Relaxed crystal structures

AlCrSbO6 (P42nm), relaxed in r2SCAN+U:
{"group": "P4_2nm", "cell": {"a": 4.482, "c": 8.913}, "sites": [["Al", "2a", 0, 0, 0], ["Cr", "2a", 0, 0, 0.3313], ["Sb", "2a", 0, 0, 0.6642], ["O", "4c", 0.1893, 0.1893, 0.1632], ["O", "4c", 0.1998, 0.1998, 0.8365], ["O", "4c", 0.2001, 0.2001, 0.494]]}

YAl7Cr8Sb8O48 (Cmm2), relaxed in r2SCAN+U:
{"group": "Cmm2", "cell": {"a": 12.753, "b": 12.779, "c": 9.003}, "sites": [["Y", "2a", 0, 0, -0.0007], ["Al", "2b", 0, 0.5, 0.0004], ["Al", "4c", 0.25, 0.25, -0.0001], ["Al", "4d", 0.2519, 0, 0.4985], ["Al", "4e", 0, 0.2473, 0.5], ["Cr", "2a", 0, 0, 0.3356], ["Cr", "2b", 0, 0.5, 0.3347], ["Cr", "4c", 0.25, 0.25, 0.332], ["Cr", "4d", 0.253, 0, 0.8256], ["Cr", "4e", 0, 0.256, 0.8295], ["Sb", "2a", 0, 0, 0.654], ["Sb", "2b", 0, 0.5, 0.6643], ["Sb", "4c", 0.25, 0.25, 0.6636], ["Sb", "4d", 0.2543, 0, 0.1658], ["Sb", "4e", 0, 0.258, 0.1671], ["O", "4d", 0.1028, 0, 0.1879], ["O", "4d", 0.1078, 0, 0.8102], ["O", "4d", 0.1017, 0, 0.4906], ["O", "4d", 0.407, 0, 0.165], ["O", "4d", 0.4009, 0, 0.8359], ["O", "4d", 0.4014, 0, 0.4947], ["O", "8f", 0.3448, 0.2485, 0.1635], ["O", "8f", 0.3492, 0.2481, 0.8353], ["O", "8f", 0.3498, 0.252, 0.4945], ["O", "8f", 0.2555, 0.0949, 0.66], ["O", "8f", 0.2547, 0.1006, 0.3372], ["O", "8f", 0.2464, 0.0987, 0.9944], ["O", "4e", 0, 0.1554, 0.6619], ["O", "4e", 0, 0.1526, 0.3344], ["O", "4e", 0, 0.1672, 0.9916], ["O", "4e", 0, 0.345, 0.6623], ["O", "4e", 0, 0.3515, 0.341], ["O", "4e", 0, 0.3559, 0.9955]]}

NaAl7Cr7Sb8TeO48 (Cmm2), relaxed in r2SCAN+U:
{"group": "Cmm2", "cell": {"a": 12.793, "b": 12.766, "c": 8.968}, "sites": [["Na", "2a", 0, 0, -0.0048], ["Al", "2b", 0, 0.5, -0.0018], ["Al", "4c", 0.25, 0.25, -0.0011], ["Al", "4d", 0.2565, 0, 0.4986], ["Al", "4e", 0, 0.2509, 0.5038], ["Te", "2a", 0, 0, 0.3316], ["Cr", "2b", 0, 0.5, 0.3333], ["Cr", "4c", 0.25, 0.25, 0.332], ["Cr", "4d", 0.2505, 0, 0.8262], ["Cr", "4e", 0, 0.2521, 0.8333], ["Sb", "2a", 0, 0, 0.6722], ["Sb", "2b", 0, 0.5, 0.6666], ["Sb", "4c", 0.25, 0.25, 0.6645], ["Sb", "4d", 0.2548, 0, 0.1637], ["Sb", "4e", 0, 0.2587, 0.1622], ["O", "4d", 0.1005, 0, 0.182], ["O", "4d", 0.1103, 0, 0.8183], ["O", "4d", 0.0993, 0, 0.4939], ["O", "4d", 0.4073, 0, 0.1652], ["O", "4d", 0.4005, 0, 0.8355], ["O", "4d", 0.4026, 0, 0.4941], ["O", "8f", 0.3451, 0.2493, 0.1643], ["O", "8f", 0.3483, 0.2483, 0.8353], ["O", "8f", 0.3499, 0.2515, 0.4939], ["O", "8f", 0.2543, 0.0948, 0.6579], ["O", "8f", 0.2528, 0.0996, 0.3368], ["O", "8f", 0.2486, 0.0994, 0.9959], ["O", "4e", 0, 0.1539, 0.6622], ["O", "4e", 0, 0.1529, 0.3357], ["O", "4e", 0, 0.1647, 0.9892], ["O", "4e", 0, 0.3447, 0.6636], ["O", "4e", 0, 0.3498, 0.3396], ["O", "4e", 0, 0.3563, 0.9943]]}

TlAl7Cr8Sb8O48 (Cmm2), relaxed in r2SCAN+U:
{"group": "Cmm2", "cell": {"a": 12.758, "b": 12.765, "c": 8.996}, "sites": [["Tl", "2a", 0, 0, -0.0022], ["Al", "2b", 0, 0.5, 0.0007], ["Al", "4c", 0.25, 0.25, -0.0004], ["Al", "4d", 0.2519, 0, 0.4987], ["Al", "4e", 0, 0.2473, 0.5002], ["Cr", "2a", 0, 0, 0.3361], ["Cr", "2b", 0, 0.5, 0.3344], ["Cr", "4c", 0.25, 0.25, 0.3319], ["Cr", "4d", 0.2536, 0, 0.8265], ["Cr", "4e", 0, 0.2554, 0.8293], ["Sb", "2a", 0, 0, 0.6551], ["Sb", "2b", 0, 0.5, 0.6642], ["Sb", "4c", 0.25, 0.25, 0.6636], ["Sb", "4d", 0.2541, 0, 0.1652], ["Sb", "4e", 0, 0.2572, 0.1675], ["O", "4d", 0.1024, 0, 0.1872], ["O", "4d", 0.1083, 0, 0.8111], ["O", "4d", 0.1016, 0, 0.4912], ["O", "4d", 0.4069, 0, 0.1651], ["O", "4d", 0.4012, 0, 0.836], ["O", "4d", 0.4014, 0, 0.4947], ["O", "8f", 0.3448, 0.2489, 0.1635], ["O", "8f", 0.3491, 0.2483, 0.8352], ["O", "8f", 0.3498, 0.252, 0.4945], ["O", "8f", 0.2554, 0.0949, 0.6602], ["O", "8f", 0.2544, 0.1004, 0.337], ["O", "8f", 0.2475, 0.0989, 0.9942], ["O", "4e", 0, 0.1552, 0.6621], ["O", "4e", 0, 0.1524, 0.335], ["O", "4e", 0, 0.1665, 0.9911], ["O", "4e", 0, 0.3448, 0.6624], ["O", "4e", 0, 0.3513, 0.3409], ["O", "4e", 0, 0.3552, 0.9958]]}

TlAl7Cr8Sb8O48 (Cmm2), relaxed in r2SCAN:
{"group": "Cmm2", "cell": {"a": 12.758, "b": 12.764, "c": 8.989}, "sites": [["Tl", "2a", 0, 0, -0.0023], ["Al", "2b", 0, 0.5, 0.0006], ["Al", "4c", 0.25, 0.25, -0.0005], ["Al", "4d", 0.252, 0, 0.4986], ["Al", "4e", 0, 0.2474, 0.5001], ["Cr", "2a", 0, 0, 0.336], ["Cr", "2b", 0, 0.5, 0.3344], ["Cr", "4c", 0.25, 0.25, 0.3318], ["Cr", "4d", 0.2536, 0, 0.8264], ["Cr", "4e", 0, 0.2553, 0.8292], ["Sb", "2a", 0, 0, 0.6551], ["Sb", "2b", 0, 0.5, 0.6642], ["Sb", "4c", 0.25, 0.25, 0.6636], ["Sb", "4d", 0.2541, 0, 0.1652], ["Sb", "4e", 0, 0.2572, 0.1675], ["O", "4d", 0.1023, 0, 0.1875], ["O", "4d", 0.1084, 0, 0.811], ["O", "4d", 0.1016, 0, 0.491], ["O", "4d", 0.407, 0, 0.1652], ["O", "4d", 0.4011, 0, 0.836], ["O", "4d", 0.4015, 0, 0.4944], ["O", "8f", 0.3447, 0.2489, 0.1637], ["O", "8f", 0.3493, 0.2483, 0.8352], ["O", "8f", 0.3498, 0.252, 0.4942], ["O", "8f", 0.2555, 0.0948, 0.6603], ["O", "8f", 0.2543, 0.1006, 0.337], ["O", "8f", 0.2475, 0.0988, 0.9939], ["O", "4e", 0, 0.1552, 0.6622], ["O", "4e", 0, 0.1523, 0.335], ["O", "4e", 0, 0.1666, 0.9908], ["O", "4e", 0, 0.3448, 0.6625], ["O", "4e", 0, 0.3514, 0.3409], ["O", "4e", 0, 0.3551, 0.9956]]}

Al7Cr8Sb8PoO48 (Cmm2), relaxed in r2SCAN+U:
{"group": "Cmm2", "cell": {"a": 12.804, "b": 12.789, "c": 9.005}, "sites": [["Po", "2a", 0, 0, -0.0027], ["Al", "2b", 0, 0.5, -0.0004], ["Al", "4c", 0.25, 0.25, 0.0006], ["Al", "4d", 0.2512, 0, 0.5001], ["Al", "4e", 0, 0.2483, 0.4991], ["Cr", "2a", 0, 0, 0.3362], ["Cr", "2b", 0, 0.5, 0.3359], ["Cr", "4c", 0.25, 0.25, 0.332], ["Cr", "4d", 0.2565, 0, 0.8285], ["Cr", "4e", 0, 0.2554, 0.827], ["Sb", "2a", 0, 0, 0.6511], ["Sb", "2b", 0, 0.5, 0.6637], ["Sb", "4c", 0.25, 0.25, 0.6638], ["Sb", "4d", 0.2567, 0, 0.1659], ["Sb", "4e", 0, 0.2585, 0.17], ["O", "4d", 0.1017, 0, 0.183], ["O", "4d", 0.1039, 0, 0.8155], ["O", "4d", 0.1028, 0, 0.4939], ["O", "4d", 0.408, 0, 0.1643], ["O", "4d", 0.403, 0, 0.8364], ["O", "4d", 0.4008, 0, 0.495], ["O", "8f", 0.3449, 0.2475, 0.1637], ["O", "8f", 0.3493, 0.2491, 0.8356], ["O", "8f", 0.3493, 0.2509, 0.4941], ["O", "8f", 0.2539, 0.0952, 0.6614], ["O", "8f", 0.2528, 0.0995, 0.3366], ["O", "8f", 0.2471, 0.0991, 0.9963], ["O", "4e", 0, 0.1557, 0.6617], ["O", "4e", 0, 0.1561, 0.3345], ["O", "4e", 0, 0.1635, 0.9955], ["O", "4e", 0, 0.3457, 0.6602], ["O", "4e", 0, 0.353, 0.3417], ["O", "4e", 0, 0.3535, 0.9952]]}

TlAl7Cr7GeSb8O48 (Cmm2), relaxed in r2SCAN+U:
{"group": "Cmm2", "cell": {"a": 12.749, "b": 12.769, "c": 8.992}, "sites": [["Tl", "2a", 0, 0, -0.0027], ["Al", "2b", 0, 0.5, 0.0012], ["Al", "4c", 0.25, 0.25, -0.0002], ["Al", "4d", 0.2517, 0, 0.4984], ["Al", "4e", 0, 0.2471, 0.4995], ["Ge", "2a", 0, 0, 0.3359], ["Cr", "2b", 0, 0.5, 0.3342], ["Cr", "4c", 0.25, 0.25, 0.3318], ["Cr", "4d", 0.2536, 0, 0.8265], ["Cr", "4e", 0, 0.2555, 0.8294], ["Sb", "2a", 0, 0, 0.6555], ["Sb", "2b", 0, 0.5, 0.664], ["Sb", "4c", 0.25, 0.25, 0.6637], ["Sb", "4d", 0.2534, 0, 0.1657], ["Sb", "4e", 0, 0.257, 0.1679], ["O", "4d", 0.1006, 0, 0.1888], ["O", "4d", 0.1081, 0, 0.811], ["O", "4d", 0.0999, 0, 0.4894], ["O", "4d", 0.4065, 0, 0.1651], ["O", "4d", 0.401, 0, 0.8361], ["O", "4d", 0.4012, 0, 0.4948], ["O", "8f", 0.3446, 0.2482, 0.1634], ["O", "8f", 0.349, 0.2479, 0.8353], ["O", "8f", 0.3497, 0.2513, 0.4946], ["O", "8f", 0.2546, 0.0947, 0.66], ["O", "8f", 0.2536, 0.1003, 0.3371], ["O", "8f", 0.2465, 0.0986, 0.9946], ["O", "4e", 0, 0.1551, 0.6621], ["O", "4e", 0, 0.1532, 0.3346], ["O", "4e", 0, 0.1666, 0.9909], ["O", "4e", 0, 0.3449, 0.6625], ["O", "4e", 0, 0.3516, 0.3409], ["O", "4e", 0, 0.3552, 0.996]]}

TlAl7Cr7GeSb8O48 (C2), relaxed in r2SCAN+U:
{"group": "C2", "cell": {"a": 9.022, "b": 17.975, "c": 10.094, "beta": 116.64}, "sites": [["Tl", "2a", 0, -0.0009, 0], ["Ge", "2a", 0, 0.1703, 0], ["Sb", "2a", 0, 0.3334, 0], ["Al", "2a", 0, 0.4994, 0], ["Cr", "2a", 0, 0.6633, 0], ["Sb", "2a", 0, 0.8258, 0], ["Al", "4c", 0.2475, 0.0002, 0.4951], ["Cr", "4c", 0.2511, 0.1664, 0.4961], ["Sb", "4c", 0.2485, 0.3319, 0.5021], ["Sb", "4c", 0.3806, 0.0827, 0.2534], ["Al", "4c", 0.3768, 0.2501, 0.2488], ["Cr", "4c", 0.3724, 0.4145, 0.2565], ["Sb", "4c", 0.3709, 0.5839, 0.2575], ["Al", "4c", 0.3774, 0.7488, 0.2497], ["Cr", "4c", 0.38, 0.9133, 0.2523], ["O", "4c", 0.1509, 0.0956, 0.1003], ["O", "4c", 0.1491, 0.2478, 0.0982], ["O", "4c", 0.1477, 0.4182, 0.1013], ["O", "4c", 0.141, 0.5805, 0.0964], ["O", "4c", 0.1516, 0.7437, 0.1003], ["O", "4c", 0.1614, 0.9049, 0.108], ["O", "4c", 0.3911, 0.0811, 0.5903], ["O", "4c", 0.3923, 0.583, 0.5956], ["O", "4c", 0.3991, 0.4168, 0.5993], ["O", "4c", 0.3994, 0.9187, 0.5965], ["O", "4c", 0.3997, 0.2478, 0.5993], ["O", "4c", 0.3974, 0.7469, 0.6005], ["O", "4c", 0.3304, 0.1693, 0.3524], ["O", "4c", 0.4308, 0.1678, 0.1531], ["O", "4c", 0.3239, 0.6696, 0.3533], ["O", "4c", 0.4239, 0.6675, 0.1539], ["O", "4c", 0.3262, 0.3315, 0.3452], ["O", "4c", 0.4216, 0.3305, 0.1552], ["O", "4c", 0.3359, 0.8298, 0.3486], ["O", "4c", 0.4301, 0.8303, 0.1593], ["O", "4c", 0.3232, 0.4979, 0.3568], ["O", "4c", 0.4169, 0.4955, 0.1671], ["O", "4c", 0.3182, 0.9975, 0.3432], ["O", "4c", 0.4187, 0.9969, 0.1476]]}

HgAl7Cr7TaSb8O48 (C2), relaxed in r2SCAN+U:
{"group": "C2", "cell": {"a": 9.071, "b": 18.018, "c": 10.126, "beta": 116.46}, "sites": [["Hg", "2a", 0, -0.0027, 0], ["Ta", "2a", 0, 0.1672, 0], ["Sb", "2a", 0, 0.3368, 0], ["Al", "2a", 0, 0.5001, 0], ["Cr", "2a", 0, 0.6636, 0], ["Sb", "2a", 0, 0.826, 0], ["Al", "4c", 0.2467, -0.0006, 0.4917], ["Cr", "4c", 0.2488, 0.167, 0.4921], ["Sb", "4c", 0.2464, 0.3325, 0.5001], ["Sb", "4c", 0.3902, 0.0817, 0.2595], ["Al", "4c", 0.3821, 0.2511, 0.2518], ["Cr", "4c", 0.3749, 0.4151, 0.2568], ["Sb", "4c", 0.3675, 0.5828, 0.2622], ["Al", "4c", 0.3753, 0.7493, 0.2517], ["Cr", "4c", 0.3785, 0.9128, 0.2504], ["O", "4c", 0.1651, 0.097, 0.1092], ["O", "4c", 0.1521, 0.2517, 0.1002], ["O", "4c", 0.1481, 0.4197, 0.1007], ["O", "4c", 0.1414, 0.5808, 0.0966], ["O", "4c", 0.1516, 0.7436, 0.099], ["O", "4c", 0.1651, 0.9023, 0.1139], ["O", "4c", 0.3857, 0.0811, 0.5865], ["O", "4c", 0.3943, 0.5834, 0.598], ["O", "4c", 0.3975, 0.4167, 0.6003], ["O", "4c", 0.3989, 0.9185, 0.596], ["O", "4c", 0.3967, 0.2485, 0.597], ["O", "4c", 0.3977, 0.7468, 0.6033], ["O", "4c", 0.3341, 0.1696, 0.3535], ["O", "4c", 0.4347, 0.1679, 0.1559], ["O", "4c", 0.3232, 0.6699, 0.3554], ["O", "4c", 0.421, 0.6664, 0.1575], ["O", "4c", 0.3286, 0.3323, 0.3458], ["O", "4c", 0.4242, 0.331, 0.1559], ["O", "4c", 0.3393, 0.8293, 0.3516], ["O", "4c", 0.4307, 0.8292, 0.1588], ["O", "4c", 0.3239, 0.4972, 0.3604], ["O", "4c", 0.4152, 0.4961, 0.1685], ["O", "4c", 0.3211, 0.9979, 0.3447], ["O", "4c", 0.4229, 0.9965, 0.1502]]}

TlAl7Cr7SnSb8O48 (C2), relaxed in r2SCAN+U:
{"group": "C2", "cell": {"a": 9.062, "b": 18.045, "c": 10.133, "beta": 116.64}, "sites": [["Tl", "2a", 0, -0.004, 0], ["Sn", "2a", 0, 0.1701, 0], ["Sb", "2a", 0, 0.3367, 0], ["Al", "2a", 0, 0.5003, 0], ["Cr", "2a", 0, 0.6633, 0], ["Sb", "2a", 0, 0.8254, 0], ["Al", "4c", 0.2475, -0.0003, 0.4935], ["Cr", "4c", 0.2498, 0.1664, 0.4928], ["Sb", "4c", 0.2491, 0.332, 0.5021], ["Sb", "4c", 0.3856, 0.0815, 0.2557], ["Al", "4c", 0.38, 0.2511, 0.2503], ["Cr", "4c", 0.3739, 0.4149, 0.2571], ["Sb", "4c", 0.3687, 0.5834, 0.2615], ["Al", "4c", 0.3759, 0.7491, 0.2528], ["Cr", "4c", 0.3816, 0.9128, 0.2532], ["O", "4c", 0.1586, 0.0887, 0.1053], ["O", "4c", 0.1562, 0.2548, 0.1024], ["O", "4c", 0.1487, 0.4197, 0.1009], ["O", "4c", 0.1407, 0.5809, 0.0974], ["O", "4c", 0.1511, 0.7436, 0.1003], ["O", "4c", 0.1632, 0.904, 0.1073], ["O", "4c", 0.389, 0.081, 0.5873], ["O", "4c", 0.3928, 0.5827, 0.5963], ["O", "4c", 0.3978, 0.4171, 0.5997], ["O", "4c", 0.3986, 0.918, 0.5965], ["O", "4c", 0.3992, 0.2477, 0.5971], ["O", "4c", 0.397, 0.7475, 0.6015], ["O", "4c", 0.3295, 0.1691, 0.3498], ["O", "4c", 0.43, 0.1677, 0.153], ["O", "4c", 0.3227, 0.6695, 0.3571], ["O", "4c", 0.4199, 0.6671, 0.1615], ["O", "4c", 0.3299, 0.3328, 0.3473], ["O", "4c", 0.4269, 0.3313, 0.1578], ["O", "4c", 0.3353, 0.8295, 0.3493], ["O", "4c", 0.4306, 0.8306, 0.1603], ["O", "4c", 0.3231, 0.4974, 0.3587], ["O", "4c", 0.4171, 0.4962, 0.1691], ["O", "4c", 0.323, 0.9962, 0.3458], ["O", "4c", 0.4236, 0.9965, 0.1501]]}

TlAl7Cr7HfSb8O48 (C2), relaxed in r2SCAN+U:
{"group": "C2", "cell": {"a": 9.074, "b": 18.048, "c": 10.142, "beta": 116.62}, "sites": [["Tl", "2a", 0, -0.0037, 0], ["Hf", "2a", 0, 0.1694, 0], ["Sb", "2a", 0, 0.3372, 0], ["Al", "2a", 0, 0.5005, 0], ["Cr", "2a", 0, 0.6634, 0], ["Sb", "2a", 0, 0.8256, 0], ["Al", "4c", 0.247, -0.0005, 0.4929], ["Cr", "4c", 0.2496, 0.1665, 0.4916], ["Sb", "4c", 0.2492, 0.332, 0.5021], ["Sb", "4c", 0.3881, 0.081, 0.2569], ["Al", "4c", 0.3803, 0.2515, 0.2502], ["Cr", "4c", 0.3741, 0.415, 0.2568], ["Sb", "4c", 0.368, 0.5835, 0.2626], ["Al", "4c", 0.3754, 0.749, 0.2534], ["Cr", "4c", 0.3819, 0.9127, 0.2533], ["O", "4c", 0.1626, 0.0888, 0.1081], ["O", "4c", 0.1568, 0.2558, 0.103], ["O", "4c", 0.1492, 0.4201, 0.1006], ["O", "4c", 0.1408, 0.581, 0.0974], ["O", "4c", 0.1512, 0.7437, 0.0999], ["O", "4c", 0.1635, 0.9042, 0.1069], ["O", "4c", 0.3879, 0.0808, 0.5862], ["O", "4c", 0.3931, 0.5827, 0.5968], ["O", "4c", 0.3977, 0.4172, 0.6002], ["O", "4c", 0.3982, 0.9178, 0.5966], ["O", "4c", 0.3991, 0.2477, 0.5966], ["O", "4c", 0.397, 0.7476, 0.6024], ["O", "4c", 0.3304, 0.169, 0.35], ["O", "4c", 0.431, 0.1677, 0.1536], ["O", "4c", 0.3223, 0.6695, 0.3583], ["O", "4c", 0.4191, 0.6667, 0.1625], ["O", "4c", 0.3308, 0.3332, 0.3477], ["O", "4c", 0.4282, 0.3315, 0.1583], ["O", "4c", 0.3351, 0.8293, 0.3494], ["O", "4c", 0.4304, 0.8306, 0.1603], ["O", "4c", 0.3233, 0.4973, 0.359], ["O", "4c", 0.4173, 0.4968, 0.1689], ["O", "4c", 0.3245, 0.9957, 0.3467], ["O", "4c", 0.4255, 0.9963, 0.1509]]}

TlAl7Cr7SnSb8O48 (P1), relaxed in r2SCAN+U:
{"group": "P1", "cell": {"a": 9.065, "b": 10.099, "c": 10.132, "alpha": 101.74, "beta": 116.74, "gamma": 63.31}, "sites": [["Tl", "1a", 0.002, 0.998, 0.0026], ["Sn", "1a", 0.0853, 0.3326, 0.4963], ["Cr", "1a", 0.8316, 0.3409, 0.0016], ["Cr", "1a", 0.3357, 0.327, -0.002], ["Cr", "1a", 0.5822, 0.3334, 0.5046], ["Cr", "1a", 0.9569, 0.8281, 0.2558], ["Cr", "1a", 0.2146, 0.8296, 0.7447], ["Cr", "1a", 0.4656, 0.827, 0.2519], ["Cr", "1a", 0.7077, 0.8264, 0.7485], ["Al", "1a", 0.5014, 0.9982, -0.0006], ["Al", "1a", 0.25, -0.0057, 0.4951], ["Al", "1a", 0.752, 0.0022, 0.5053], ["Al", "1a", 0.1291, 0.5003, 0.247], ["Al", "1a", 0.3739, 0.5026, 0.7527], ["Al", "1a", 0.6251, 0.4996, 0.2488], ["Al", "1a", 0.8723, 0.4988, 0.7525], ["Sb", "1a", 0.6654, 0.6669, -0.0005], ["Sb", "1a", 0.174, 0.652, -0.0003], ["Sb", "1a", 0.9132, 0.6705, 0.5025], ["Sb", "1a", 0.4196, 0.6636, 0.4977], ["Sb", "1a", 0.3017, 0.1642, 0.2502], ["Sb", "1a", 0.5408, 0.1637, 0.7483], ["Sb", "1a", 0.7847, 0.166, 0.2564], ["Sb", "1a", 0.0442, 0.1663, 0.746], ["O", "1a", 0.0613, 0.1877, 0.1005], ["O", "1a", 0.7535, 0.1895, 0.9014], ["O", "1a", 0.9012, 0.4983, 0.0996], ["O", "1a", 0.5998, 0.498, 0.9014], ["O", "1a", 0.7289, 0.8355, 0.1007], ["O", "1a", 0.4342, 0.8371, 0.8981], ["O", "1a", 0.5606, 0.1611, 0.0936], ["O", "1a", 0.2781, 0.1613, 0.9037], ["O", "1a", 0.4082, 0.4871, 0.0977], ["O", "1a", 0.1035, 0.4888, 0.8999], ["O", "1a", 0.2561, 0.8099, 0.1083], ["O", "1a", 0.934, 0.81, 0.8921], ["O", "1a", 0.3187, 0.1529, 0.5926], ["O", "1a", 0.5297, 0.1631, 0.4087], ["O", "1a", 0.8087, 0.1664, 0.5988], ["O", "1a", 0.0257, 0.1553, 0.4004], ["O", "1a", 0.9813, 0.837, 0.5999], ["O", "1a", 0.1848, 0.8328, 0.4007], ["O", "1a", 0.4812, 0.836, 0.5965], ["O", "1a", 0.6806, 0.84, 0.4034], ["O", "1a", 0.1502, 0.5072, 0.6025], ["O", "1a", 0.3539, 0.4964, 0.3998], ["O", "1a", 0.6493, 0.4936, 0.6019], ["O", "1a", 0.8457, 0.5053, 0.3961], ["O", "1a", 0.1687, 0.3393, 0.3442], ["O", "1a", 0.4974, 0.3383, 0.6461], ["O", "1a", 0.2658, 0.3352, 0.149], ["O", "1a", 0.3985, 0.3354, 0.8426], ["O", "1a", 0.6575, 0.3387, 0.3545], ["O", "1a", 0.0007, 0.3396, 0.6546], ["O", "1a", 0.7596, 0.335, 0.1571], ["O", "1a", 0.9064, 0.3361, 0.8505], ["O", "1a", 0.9949, 0.6647, 0.3454], ["O", "1a", 0.3424, 0.665, 0.6553], ["O", "1a", 0.0922, 0.6609, 0.1551], ["O", "1a", 0.2488, 0.6631, 0.8468], ["O", "1a", 0.5033, 0.6602, 0.3478], ["O", "1a", 0.8331, 0.6607, 0.6516], ["O", "1a", 0.5959, 0.6625, 0.1576], ["O", "1a", 0.7396, 0.6606, 0.8413], ["O", "1a", 0.8235, 0.9957, 0.356], ["O", "1a", 0.1782, 0.9965, 0.6449], ["O", "1a", 0.9182, 0.9888, 0.1653], ["O", "1a", 0.0887, 0.99, 0.8353], ["O", "1a", 0.324, 0.9942, 0.3425], ["O", "1a", 0.6854, 0.9944, 0.657], ["O", "1a", 0.4246, 0.9929, 0.1466], ["O", "1a", 0.5856, 0.9924, 0.8524]]}
